Relaxed crystal structures

Cr3CAs (I4/mcm), relaxed in r2SCAN:
{"group": "I4/mcm", "cell": {"a": 5.328, "c": 8.396}, "sites": [["Cr", "4a", 0, 0, 0.25], ["Cr", "8h", 0.1694, 0.6694, 0], ["As", "4b", 0, 0.5, 0.25], ["C", "4c", 0, 0, 0]]}
